Relaxed surfaces of NdMnB4 (Pbam)

Miller indices refer to the conventional cell with roughly a = 6.0 Å, b = 11.7 Å, c = 3.5 Å. A slab's termination, or an adsorbate's site, needn't be the most stable one. Unless it was free, the lattice is the bulk crystal's, which may come from another functional.

A (010) slab (32 B, 8 Mn and 8 Nd atoms), relaxed in r2SCAN with the first 20 atoms held:
48
Lattice="3.5356 0 0 0 12.116 0 0 0 25.8177" pbc="T T F"
B 1.768 0.652 10.51
B 1.768 6.709 10.51
Mn 0 5.242 10.978
Mn 0 11.3 10.978
Nd 0 2.249 11.757
Nd 0 8.307 11.757
B 1.768 4.339 12.125
B 1.768 10.397 12.125
B 1.768 0.11 12.188
B 1.768 6.168 12.188
B 1.768 3.129 13.645
B 1.768 9.187 13.645
B 1.768 1.294 13.696
B 1.768 7.352 13.696
Nd 0 5.261 14.077
Nd 0 11.319 14.077
Mn 0 2.193 14.85
Mn 0 8.251 14.85
B 1.768 3.663 15.318
B 1.768 9.721 15.318
B 1.768 0.036 7.923
B 1.768 6.094 7.923
B 1.768 1.664 7.975
B 1.768 7.722 7.975
Nd 0 3.762 8.099
Nd 0 9.82 8.099
Mn 0 0.793 8.931
Mn 0 6.851 8.931
B 1.768 5.333 9.442
B 1.768 11.391 9.442
B 1.768 2.21 9.637
B 1.768 8.268 9.637
B 1.768 3.85 10.349
B 1.768 9.908 10.349
B 1.768 0.806 15.474
B 1.768 6.864 15.474
B 1.768 5.222 16.191
B 1.768 11.28 16.191
B 1.768 2.285 16.383
B 1.768 8.343 16.383
Mn 0 3.809 16.89
Mn 0 9.867 16.89
Nd 0 0.721 17.721
Nd 0 6.779 17.721
B 1.768 4.673 17.849
B 1.768 10.731 17.849
B 1.768 3.045 17.899
B 1.768 9.103 17.899

A (110) slab (32 B, 8 Mn and 8 Nd atoms), relaxed in r2SCAN:
48
Lattice="3.5356 0 0 0 13.2417 0 0 0 25.9823" pbc="T T F"
Nd 0 10.381 7.73
B 1.768 8.229 7.986
B 1.768 6.616 8.272
B 1.768 12.192 8.747
Nd 0 4.339 8.993
Mn 0 7.559 9.085
B 1.768 0.522 9.334
B 1.768 2.197 9.382
B 1.768 9.113 9.474
B 1.768 10.878 9.847
B 1.768 6.178 9.915
Mn 0 12.37 10.086
Mn 0 1.589 10.533
B 1.768 7.767 10.654
B 1.768 3.094 10.825
B 1.768 0.194 11.123
B 1.768 4.93 11.132
Mn 0 6.449 11.411
Nd 0 9.608 11.524
B 1.768 11.703 11.489
B 1.768 1.701 12.067
B 1.768 7.623 12.404
Nd 0 3.68 12.834
B 1.768 5.83 12.757
Nd 0 13.057 13.15
B 1.768 10.906 13.227
B 1.768 9.113 13.58
B 1.768 1.794 13.917
B 1.768 5.034 14.495
Nd 0 7.128 14.46
Mn 0 10.287 14.572
B 1.768 3.301 14.861
B 1.768 11.806 14.851
B 1.768 0.4 15.158
B 1.768 8.969 15.329
Mn 0 1.906 15.451
Mn 0 4.366 15.897
B 1.768 5.859 16.136
B 1.768 10.559 16.068
B 1.768 7.624 16.51
B 1.768 1.298 16.602
B 1.768 2.973 16.649
Mn 0 9.177 16.898
Nd 0 12.397 16.99
B 1.768 4.544 17.237
B 1.768 10.12 17.711
B 1.768 8.508 17.997
Nd 0 6.356 18.254

A (121) slab (128 B, 32 Mn and 32 Nd atoms), relaxed in r2SCAN:
192
Lattice="13.7056 0 0 3.566 13.5677 0 0 0 26.243" pbc="T T F"
Mn 4.135 3.524 7.928
Mn 5.918 10.307 7.928
B 10.673 1.893 8.179
B 12.456 8.677 8.179
Nd 13.806 0.395 8.445
Mn 9.06 4.914 8.391
Nd 15.589 7.179 8.445
Mn 10.843 11.697 8.391
B 1.632 3.276 8.462
B 3.989 5.569 8.49
B 3.415 10.06 8.463
B 5.772 12.353 8.49
B 2.535 4.708 8.726
B 4.318 11.492 8.726
B 12.063 2.456 8.823
Nd 12.163 5.173 8.761
B 8.146 6.681 8.84
B 13.846 9.24 8.823
Nd 13.946 11.957 8.761
B 9.929 13.465 8.84
B 9.507 1.064 8.952
B 13.757 2.973 8.991
B 11.29 7.848 8.952
B 15.54 9.757 8.991
Nd 7.143 2.49 9.097
Nd 8.926 9.274 9.097
Nd 3.764 0.7 9.312
B 5.363 4.776 9.293
B 9.902 6.766 9.258
Nd 5.547 7.484 9.312
B 7.146 11.56 9.293
B 11.685 13.55 9.258
B 7.155 5.331 9.469
B 8.938 12.114 9.469
B 11.209 1.007 9.571
B 12.992 7.79 9.571
B 2.847 3.318 9.749
B 4.63 10.102 9.749
B 1.419 2.311 9.968
Mn 10.15 3.081 9.966
B 3.202 9.095 9.968
Mn 11.933 9.865 9.966
B 4.605 3.273 10.146
B 6.388 10.057 10.146
Mn 14.764 4.544 10.313
Mn 16.547 11.328 10.313
B 9.954 5.358 10.381
B 11.737 12.142 10.381
B 8.405 4.537 10.48
B 10.188 11.321 10.48
Mn 3.524 5.298 10.557
B 13.74 6.553 10.605
Mn 5.307 12.082 10.557
B 15.522 13.337 10.605
B 1.391 0.776 10.92
B 3.174 7.56 10.92
Mn 6.449 0.027 10.957
Mn 8.232 6.811 10.957
B 15.416 6.614 11.144
B 17.199 13.398 11.144
B 5.376 2.025 11.294
B 7.159 8.809 11.294
Nd 12.798 2.372 11.358
B 11.152 4.549 11.356
Nd 14.581 9.156 11.358
B 12.935 11.333 11.356
B 8.532 3.15 11.549
B 12.95 5.138 11.5
B 10.315 9.934 11.549
B 14.733 11.922 11.5
Nd 9.476 0.554 11.618
Nd 11.259 7.338 11.618
B 2.704 0.021 11.922
B 7.115 2.001 11.922
Nd 6.184 4.601 11.941
B 4.487 6.805 11.922
B 8.898 8.785 11.922
Nd 7.967 11.385 11.941
B 4.521 0.604 12.075
B 6.304 7.388 12.075
B 10.254 3.149 12.2
B 12.037 9.933 12.2
Nd 2.829 2.746 12.279
B 2.014 5.341 12.272
Nd 4.611 9.53 12.279
B 3.797 12.125 12.272
B 14.264 4.39 12.534
B 16.047 11.174 12.534
Mn 9.223 5.139 12.638
Mn 11.006 11.922 12.638
B 3.704 5.379 12.807
B 5.487 12.163 12.807
Mn 13.883 6.644 13.025
Mn 15.666 13.428 13.025
B 7.223 0.638 13.077
B 9.006 7.422 13.077
Mn 0.842 0.612 13.218
B 7.501 6.618 13.166
Mn 2.625 7.396 13.218
B 9.284 13.402 13.166
B 11.02 1.878 13.436
B 12.803 8.662 13.436
Mn 5.502 2.118 13.605
Mn 7.285 8.902 13.605
B 14.166 2.867 13.709
B 15.949 9.651 13.709
B 12.71 1.915 13.971
B 4.47 4.107 14.043
Nd 11.896 4.511 13.964
B 14.493 8.699 13.971
B 6.253 10.891 14.043
Nd 13.679 11.294 13.964
B 10.203 6.652 14.168
B 11.986 13.436 14.168
B 10.237 0.451 14.321
Nd 8.541 2.655 14.302
B 7.61 5.255 14.321
B 12.02 7.235 14.321
Nd 10.324 9.439 14.302
B 9.393 12.039 14.321
Nd 5.248 6.702 14.625
Nd 7.031 13.486 14.625
B 1.774 2.118 14.743
B 6.193 4.107 14.694
B 3.557 8.902 14.743
B 7.976 10.89 14.694
B 3.572 2.707 14.887
Nd 1.926 4.884 14.885
B 9.348 5.231 14.949
B 5.355 9.491 14.887
Nd 3.709 11.668 14.885
B 11.131 12.015 14.949
B 13.014 0.642 15.099
B 14.797 7.426 15.099
Mn 6.492 0.445 15.286
B 13.333 6.48 15.323
Mn 8.275 7.229 15.286
B 15.116 13.264 15.323
B 0.985 0.703 15.639
B 2.768 7.487 15.639
Mn 11.201 1.958 15.686
Mn 12.984 8.742 15.687
B 6.319 2.72 15.763
B 8.102 9.503 15.763
B 4.77 1.899 15.862
Mn 13.666 2.712 15.93
B 6.553 8.683 15.862
Mn 15.449 9.496 15.93
B 10.12 3.983 16.097
B 11.903 10.767 16.097
Mn 4.575 4.175 16.277
B 13.305 4.946 16.275
Mn 6.357 10.959 16.277
B 15.088 11.729 16.275
B 11.878 3.938 16.494
B 13.661 10.722 16.494
B 3.515 6.25 16.672
B 5.298 13.034 16.672
B 7.57 1.926 16.774
B 9.353 8.71 16.774
B 9.361 2.48 16.95
Nd 10.961 6.557 16.931
B 11.144 9.264 16.95
Nd 12.744 13.341 16.931
B 4.823 0.49 16.985
B 6.606 7.274 16.985
Nd 7.582 4.767 17.146
Nd 9.365 11.55 17.146
B 14.673 4.283 17.252
B 5.218 6.192 17.291
B 16.456 11.067 17.252
B 7 12.976 17.291
B 6.579 0.576 17.403
B 2.661 4.8 17.42
B 8.362 7.36 17.403
B 4.444 11.584 17.42
Nd 2.562 2.083 17.482
B 12.189 2.548 17.517
Nd 4.345 8.867 17.482
B 13.972 9.332 17.517
Nd 12.841 0.078 17.798
B 10.735 1.687 17.753
B 13.092 3.98 17.781
Nd 14.624 6.862 17.798
B 12.518 8.471 17.753
B 14.875 10.764 17.781
Mn 5.665 2.343 17.852
Mn 7.448 9.127 17.852
B 4.051 5.363 18.064
B 5.834 12.147 18.064
Mn 10.589 3.733 18.315
Mn 12.372 10.517 18.315

A (021) slab (128 B, 32 Mn and 32 Nd atoms), relaxed in r2SCAN:
192
Lattice="12.116 0 0 6.0187 13.7174 0 0 0 27.2405" pbc="T T F"
B 4.856 5.011 7.873
B 10.914 5.011 7.873
B 10.189 11.883 7.862
B 16.247 11.883 7.862
B 6.238 4.21 7.987
B 12.296 4.21 7.987
B 8.796 11.106 7.992
B 14.854 11.106 7.992
Nd 3.909 1.917 8.085
Nd 9.967 1.917 8.085
Nd 5.139 8.753 8.092
Nd 11.197 8.753 8.092
Mn 6.909 2.302 8.64
Mn 12.967 2.302 8.64
Mn 8.173 9.159 8.631
Mn 14.231 9.159 8.631
B 6.055 6.011 8.691
B 12.113 6.011 8.691
B 4.292 6.225 8.729
B 10.35 6.225 8.729
B 8.987 12.866 8.686
B 15.045 12.866 8.686
B 10.76 13.09 8.724
B 16.818 13.09 8.724
B 7.281 7.282 9.347
B 13.339 7.282 9.347
B 1.745 0.423 9.365
B 5.92 0.447 9.381
B 7.803 0.423 9.365
B 11.978 0.447 9.381
B 9.162 7.303 9.382
B 15.22 7.303 9.382
Mn 5.266 4.034 9.845
Mn 11.324 4.034 9.845
Nd 2.248 4.775 9.812
Nd 8.306 4.775 9.812
Mn 9.815 10.899 9.826
Mn 15.873 10.899 9.826
Nd 6.752 11.631 9.804
Nd 12.81 11.631 9.804
B 5.394 1.857 10.323
B 11.452 1.857 10.323
B 9.686 8.714 10.314
B 15.744 8.714 10.314
B 6.8 8.837 10.346
B 12.858 8.837 10.346
B 2.223 1.979 10.35
B 8.281 1.979 10.35
B 3.863 2.625 10.769
B 9.921 2.625 10.769
B 5.153 9.484 10.765
B 11.211 9.484 10.765
B 6.751 2.754 10.907
B 12.808 2.754 10.907
B 8.326 9.606 10.899
B 14.384 9.606 10.899
Nd 5.251 6.749 11.199
Nd 11.309 6.749 11.199
Nd 9.794 13.606 11.197
Nd 15.852 13.606 11.197
Mn 0.795 0.514 11.538
Mn 6.853 0.514 11.538
Mn 8.228 7.377 11.539
Mn 14.286 7.377 11.539
B 4.319 4.144 11.747
B 10.377 4.144 11.747
B 10.755 11.01 11.736
B 16.813 11.01 11.736
B 6.222 4.204 11.785
B 12.28 4.204 11.785
B 8.854 11.051 11.772
B 14.912 11.051 11.772
B 3.128 5.429 12.484
B 9.186 5.429 12.484
B 7.367 5.476 12.5
B 13.425 5.476 12.5
B 5.869 12.287 12.469
B 7.683 12.336 12.502
B 11.927 12.287 12.469
B 13.741 12.336 12.502
Mn 5.265 2.24 12.639
Mn 11.323 2.24 12.639
Mn 9.819 9.099 12.629
Mn 15.877 9.099 12.629
Nd 2.265 2.912 13.023
Nd 8.323 2.912 13.023
Nd 6.754 9.769 13.015
Nd 12.812 9.769 13.015
B 5.372 0.02 13.334
B 11.43 0.02 13.334
B 3.654 6.881 13.332
B 9.712 6.881 13.332
B 2.143 0.149 13.419
B 8.201 0.149 13.419
B 6.89 7.005 13.415
B 12.948 7.005 13.415
B 3.876 0.81 13.821
B 9.934 0.81 13.821
B 5.148 7.671 13.826
B 11.206 7.671 13.826
B 0.646 0.939 13.906
B 6.704 0.939 13.906
B 8.383 7.796 13.908
B 14.441 7.796 13.908
Nd 5.283 4.908 14.225
Nd 11.341 4.908 14.225
Nd 9.772 11.765 14.218
Nd 15.83 11.765 14.218
Mn 8.277 5.577 14.611
Mn 14.335 5.577 14.611
Mn 6.772 12.437 14.602
Mn 12.83 12.437 14.602
B 4.355 2.34 14.739
B 10.413 2.34 14.739
B 4.67 9.201 14.74
B 10.728 9.201 14.74
B 6.169 2.39 14.772
B 12.227 2.39 14.772
B 8.909 9.248 14.757
B 14.967 9.248 14.757
B 3.183 3.625 15.468
B 9.241 3.625 15.468
B 7.341 3.666 15.505
B 13.399 3.666 15.505
B 5.816 10.472 15.456
B 7.718 10.532 15.493
B 11.874 10.472 15.456
B 13.776 10.532 15.493
Mn 5.224 0.445 15.703
Mn 11.282 0.445 15.703
Mn 3.81 7.3 15.702
Mn 9.868 7.3 15.702
Nd 2.243 1.071 16.044
Nd 8.301 1.071 16.044
Nd 6.786 7.927 16.041
Nd 12.844 7.927 16.041
B 3.711 5.071 16.341
B 9.769 5.071 16.341
B 5.287 11.923 16.334
B 11.345 11.923 16.334
B 6.884 5.193 16.475
B 12.942 5.193 16.475
B 8.174 12.051 16.472
B 14.232 12.051 16.472
B 5.237 5.84 16.894
B 11.295 5.84 16.894
B 8.409 5.963 16.926
B 14.467 5.963 16.926
B 9.814 12.698 16.89
B 15.872 12.698 16.89
B 6.643 12.82 16.918
B 12.701 12.82 16.918
Nd 5.285 3.046 17.436
Nd 11.343 3.046 17.436
Mn 2.222 3.777 17.414
Mn 8.28 3.777 17.414
Nd 9.789 9.902 17.428
Nd 15.847 9.902 17.428
Mn 6.772 10.642 17.395
Mn 12.83 10.642 17.395
B 4.274 0.536 17.875
B 6.156 0.513 17.859
B 10.332 0.536 17.875
B 12.214 0.513 17.859
B 4.756 7.395 17.893
B 8.933 7.374 17.858
B 10.814 7.395 17.893
B 14.991 7.374 17.858
B 1.277 1.587 18.516
B 7.335 1.587 18.516
B 7.745 8.452 18.511
B 13.803 8.451 18.511
B 5.982 8.665 18.55
B 12.04 8.665 18.55
B 3.051 1.811 18.554
B 9.109 1.811 18.554
Mn 3.864 5.517 18.609
Mn 9.922 5.517 18.61
Mn 11.186 12.375 18.601
Mn 17.244 12.375 18.601
Nd 6.898 5.924 19.149
Nd 12.956 5.924 19.149
B 3.242 3.571 19.248
B 9.3 3.571 19.248
Nd 8.128 12.76 19.155
Nd 14.186 12.76 19.155
B 5.799 10.466 19.254
B 11.857 10.466 19.254
B 1.849 2.794 19.379
B 7.907 2.794 19.379
B 7.181 9.666 19.367
B 13.239 9.666 19.367

A (101) slab (128 B, 32 Mn and 32 Nd atoms), relaxed in r2SCAN:
192
Lattice="13.6708 0 0 6.5078 12.062 0 0 0 27.6015" pbc="T T F"
Nd 14.503 1.841 8.011
Nd 10.922 7.872 8.011
B 9.261 3.311 8.053
Mn 3.5 3.726 8.134
B 5.679 9.342 8.053
Mn 13.589 9.757 8.134
B 10.779 4.001 8.298
B 7.197 10.032 8.298
B 7.711 0.392 8.401
B 8.645 1.735 8.374
B 4.129 6.423 8.401
B 5.063 7.766 8.374
Nd 6.708 3.691 8.696
Nd 16.798 9.722 8.696
B 12.267 3.187 8.823
B 13.557 4.28 8.79
B 8.686 9.218 8.823
B 9.975 10.311 8.79
Mn 9.26 5.269 8.929
Mn 19.349 11.3 8.929
B 15.285 4.301 9.149
B 16.518 5.58 9.085
B 11.703 10.332 9.149
B 12.936 11.611 9.085
B 9.264 0.336 9.317
B 5.683 6.367 9.317
Nd 4.229 0.813 9.446
Nd 14.318 6.844 9.446
B 12.327 1.42 9.56
B 4.435 5.156 9.626
B 8.746 7.451 9.56
B 14.524 11.187 9.626
Mn 11.771 5.193 9.679
Mn 8.19 11.223 9.679
B 11.029 0.162 9.798
B 7.448 6.193 9.798
B 2.545 2.941 10.039
B 12.635 8.972 10.039
B 13.795 0.807 10.349
B 4.313 3.502 10.27
B 10.214 6.838 10.349
B 14.402 9.533 10.27
Mn 7.3 1.153 10.415
Nd 10.048 2.64 10.434
Mn 17.389 7.184 10.415
Nd 6.467 8.671 10.434
B 1.8 1.288 10.597
B 11.89 7.319 10.597
B 8.196 4.803 10.808
B 18.285 10.834 10.808
B 5.703 2.624 11.099
Mn 2.701 4.967 11.148
B 9.89 5.305 11.096
B 15.792 8.655 11.099
Mn 12.791 10.998 11.148
B 6.309 11.336 11.096
Nd 13.714 3.359 11.201
Nd 10.132 9.39 11.201
B 7.427 3.175 11.382
B 17.516 9.206 11.382
B 12.668 5.929 11.586
B 9.086 11.96 11.586
Mn 11.968 0.857 11.852
B 5.567 1.037 11.882
B 11.352 4.67 11.859
Nd 5.758 5.286 11.9
Mn 8.386 6.888 11.852
B 15.656 7.068 11.882
B 7.77 10.701 11.859
Nd 15.847 11.317 11.9
B 14.461 5.821 12.168
B 10.879 11.851 12.168
B 8.29 1.84 12.35
B 4.709 7.871 12.35
B 7.083 0.594 12.619
Nd 3.355 2.35 12.629
B 17.172 6.625 12.619
Nd 13.444 8.381 12.629
Mn 0.716 0.724 12.671
B 11.433 2.995 12.74
Mn 10.805 6.755 12.671
B 7.851 9.026 12.74
B 10.12 1.731 12.967
B 6.539 7.762 12.967
B 15.332 4.49 13.122
B 11.75 10.521 13.122
Mn 6.392 2.676 13.392
Nd 9.059 4.233 13.421
B 3.38 5.033 13.37
Mn 16.481 8.707 13.392
Nd 19.148 10.264 13.421
B 13.469 11.064 13.37
B 12.881 2.345 13.479
B 9.299 8.376 13.479
B 14.559 2.799 13.737
B 10.977 8.83 13.737
B 10.878 0.348 13.864
B 7.297 6.379 13.864
B 12.556 0.802 14.123
B 8.975 6.833 14.123
Mn 5.374 0.471 14.21
B 4.804 4.145 14.231
Nd 12.796 4.946 14.18
Mn 15.463 6.502 14.21
B 14.894 10.176 14.231
Nd 9.215 10.977 14.18
B 6.524 4.688 14.48
B 16.613 10.719 14.48
B 1.646 1.416 14.635
B 11.735 7.447 14.635
B 0.333 0.152 14.861
Mn 11.05 2.423 14.931
B 10.422 6.183 14.861
Mn 7.469 8.454 14.931
Nd 8.411 0.798 14.972
B 4.683 2.553 14.983
Nd 4.829 6.829 14.972
B 14.772 8.584 14.983
B 3.475 1.307 15.252
B 13.565 7.338 15.252
B 7.394 3.358 15.433
B 17.484 9.389 15.433
B 6.199 2.11 15.72
Mn 13.469 2.291 15.749
Nd 2.426 3.892 15.701
B 10.503 4.508 15.742
B 16.289 8.141 15.72
Mn 9.888 8.322 15.749
Nd 12.516 9.923 15.701
B 6.922 10.539 15.742
B 9.187 3.25 16.015
B 5.606 9.281 16.015
B 14.428 6.003 16.22
B 10.846 12.034 16.22
Nd 8.141 5.819 16.4
Nd 18.231 11.85 16.4
B 6.063 0.524 16.503
B 11.965 3.873 16.505
Mn 5.483 4.211 16.454
B 16.153 6.555 16.503
B 8.384 9.904 16.505
Mn 15.572 10.242 16.454
B 13.659 4.375 16.794
B 10.078 10.406 16.794
B 9.966 1.86 17.005
B 6.384 7.891 17.005
Nd 1.718 0.507 17.168
Mn 4.466 1.995 17.186
Nd 11.807 6.538 17.168
Mn 14.555 8.026 17.186
B 11.641 2.34 17.253
B 3.871 5.676 17.331
B 8.06 8.371 17.253
B 13.961 11.707 17.331
B 9.22 0.206 17.562
B 5.639 6.237 17.562
B 14.407 2.985 17.803
B 10.826 9.016 17.803
Mn 10.084 3.986 17.923
Mn 6.503 10.017 17.923
B 13.109 1.727 18.041
B 3.75 4.022 17.975
B 9.528 7.758 18.041
B 13.839 10.053 17.975
Nd 7.537 2.334 18.156
Nd 17.626 8.365 18.156
B 2.502 2.812 18.285
B 12.591 8.843 18.285
B 5.337 3.598 18.516
B 6.57 4.877 18.453
B 15.427 9.629 18.516
B 16.66 10.908 18.453
Mn 12.595 3.91 18.673
Mn 9.014 9.941 18.673
B 8.299 4.898 18.812
B 9.588 5.991 18.778
B 18.388 10.929 18.812
B 19.677 12.022 18.778
Nd 15.147 5.488 18.906
Nd 11.565 11.519 18.906
B 3.121 1.413 19.227
B 4.055 2.755 19.2
B 13.21 7.444 19.227
B 14.144 8.786 19.2
B 11.076 5.177 19.303
B 7.495 11.208 19.303
Mn 4.685 5.452 19.468
B 12.594 5.867 19.548
Mn 14.774 11.483 19.468
B 9.013 11.898 19.548
Nd 10.933 1.306 19.591
Nd 7.352 7.337 19.591

A (111) slab (128 B, 32 Mn and 32 Nd atoms), relaxed in r2SCAN:
192
Lattice="13.2417 0 0 5.5789 12.8715 0 0 0 27.1763" pbc="T T F"
Nd 8.471 3.951 7.699
Nd 11.261 10.386 7.699
B 15.181 6.078 8.029
B 17.971 12.513 8.029
B 2.412 0.093 8.202
B 3.534 6.194 8.211
B 5.201 6.529 8.202
B 6.323 12.63 8.211
B 5.35 0.077 8.331
B 8.139 6.512 8.331
Nd 1.174 2.526 8.358
Nd 3.964 8.962 8.358
B 9.74 6.134 8.494
B 12.53 12.569 8.494
Mn 11.319 2.789 8.646
B 6.636 5.694 8.644
Mn 14.108 9.225 8.646
B 9.425 12.13 8.644
B 14.059 5.269 8.887
B 16.849 11.705 8.887
Mn 6.467 1.781 9.101
B 2.581 4.879 9.068
Mn 9.256 8.217 9.101
B 5.371 11.315 9.068
B 10.655 4.777 9.154
B 13.444 11.213 9.154
Mn 3.88 1.391 9.312
Mn 6.669 7.827 9.312
B 12.586 4.424 9.389
B 15.375 10.86 9.389
Nd 9.271 0.616 9.646
B 6.564 4.058 9.61
Nd 12.06 7.051 9.646
B 9.353 10.494 9.61
Mn 12.368 0.735 9.931
B 3.312 3.499 9.911
Mn 15.157 7.171 9.931
B 6.102 9.934 9.911
B 5.053 3.27 10.058
B 9.768 3.368 10.102
B 7.842 9.706 10.058
B 12.558 9.804 10.102
B 7.934 3.05 10.281
B 10.723 9.486 10.281
B 12.656 2.931 10.42
B 15.445 9.366 10.42
Nd 4.667 5.869 10.6
Nd 7.457 12.304 10.6
B 11.062 2.351 10.827
Nd 8.506 5.684 10.807
B 13.851 8.787 10.827
Nd 11.296 12.12 10.807
B 2.505 2.159 10.908
B 5.295 8.595 10.908
B 5.383 1.911 11.094
B 13.892 1.887 11.117
B 8.172 8.347 11.094
B 16.682 8.323 11.117
B 7.151 1.651 11.256
B 9.94 8.087 11.256
Mn 11.334 4.568 11.395
Mn 14.123 11.003 11.395
Nd 14.484 4.579 11.458
Nd 17.273 11.014 11.458
B 3.87 1.143 11.623
B 6.659 7.579 11.623
B 11.182 0.865 11.795
B 13.972 7.301 11.795
B 12.985 0.54 12.038
Mn 6.474 3.759 11.951
B 15.774 6.976 12.038
Mn 9.263 10.195 11.951
B 7.943 0.209 12.178
Mn 3.973 3.357 12.216
B 10.732 6.645 12.178
Mn 6.763 9.793 12.216
B 12.502 6.323 12.396
B 15.292 12.758 12.396
B 6.556 6.022 12.651
B 9.346 12.458 12.651
Nd 9.224 2.574 12.756
Mn 12.365 2.625 12.754
Nd 12.014 9.01 12.756
Mn 15.154 9.061 12.754
B 3.319 5.509 12.98
B 6.108 11.945 12.98
B 9.846 5.298 13.106
B 12.636 11.733 13.106
B 5.054 5.263 13.15
B 7.844 11.699 13.15
B 7.898 4.975 13.322
B 10.687 11.411 13.322
B 12.621 4.848 13.375
B 15.411 11.284 13.375
Nd 1.894 1.46 13.508
Nd 4.683 7.896 13.508
Nd 5.769 1.207 13.669
Nd 8.558 7.643 13.669
B 11.073 4.255 13.801
B 13.862 10.691 13.801
B 2.554 4.128 13.855
B 5.344 10.564 13.855
B 5.398 3.84 14.026
B 8.187 10.276 14.026
B 13.848 3.806 14.071
B 16.637 10.241 14.071
B 7.134 3.594 14.196
B 9.923 10.03 14.196
Mn 8.54 0.042 14.422
Nd 11.68 0.094 14.42
Mn 11.329 6.478 14.422
Nd 14.47 6.529 14.42
B 3.896 3.081 14.525
B 6.686 9.517 14.525
B 11.192 2.781 14.781
B 13.981 9.216 14.781
B 12.962 2.458 14.999
Mn 6.479 5.746 14.96
B 15.751 8.894 14.999
Mn 9.269 12.182 14.96
B 7.92 2.128 15.139
B 10.709 8.563 15.139
Mn 3.979 5.344 15.225
Mn 6.768 11.78 15.225
B 9.722 1.803 15.381
B 12.512 8.238 15.381
B 3.793 1.525 15.554
B 6.583 7.96 15.554
Nd 9.21 4.525 15.719
Nd 12 10.96 15.719
Mn 12.36 4.536 15.781
Mn 15.149 10.971 15.781
B 0.512 1.016 15.92
B 3.302 7.452 15.92
B 2.28 0.756 16.082
B 7.012 0.78 16.059
B 5.07 7.192 16.082
B 9.801 7.216 16.059
B 9.843 0.316 16.35
B 5.158 0.509 16.268
B 12.632 6.752 16.35
B 7.947 6.944 16.268
Nd 1.946 3.419 16.37
Nd 4.736 9.855 16.37
Nd 5.785 3.235 16.576
Nd 8.575 9.67 16.576
B 11.038 6.173 16.756
B 13.828 12.608 16.756
B 15.76 6.053 16.895
B 18.55 12.489 16.895
B 13.925 5.735 17.074
B 5.399 5.833 17.118
B 16.715 12.171 17.074
B 8.189 12.269 17.118
Mn 8.536 1.932 17.245
Mn 11.326 8.368 17.245
B 7.14 5.605 17.265
B 9.929 12.04 17.265
Nd 11.633 2.052 17.53
Nd 14.423 8.488 17.53
B 3.888 5.045 17.566
B 6.678 11.481 17.566
B 11.108 4.679 17.787
B 13.898 11.115 17.787
Mn 3.783 1.276 17.865
Mn 6.572 7.712 17.865
B 13.039 4.326 18.022
B 15.829 10.762 18.022
Mn 1.196 0.887 18.075
B 7.871 4.224 18.109
Mn 3.985 7.322 18.075
B 10.661 10.66 18.109
B 9.635 3.834 18.29
B 12.424 10.27 18.29
B 3.817 3.409 18.532
Mn 12.375 6.314 18.53
B 6.606 9.845 18.532
Mn 15.165 12.75 18.53
B 13.954 2.97 18.682
B 16.743 9.405 18.682
Nd 6.489 0.142 18.818
B 2.313 2.591 18.845
Nd 9.278 6.577 18.819
B 5.102 9.027 18.845
B 5.251 2.575 18.974
B 6.918 2.909 18.965
B 8.04 9.01 18.974
B 9.708 9.345 18.965
B 8.512 3.026 19.147
B 11.302 9.461 19.147
Nd 15.223 5.153 19.477
Nd 18.012 11.588 19.477
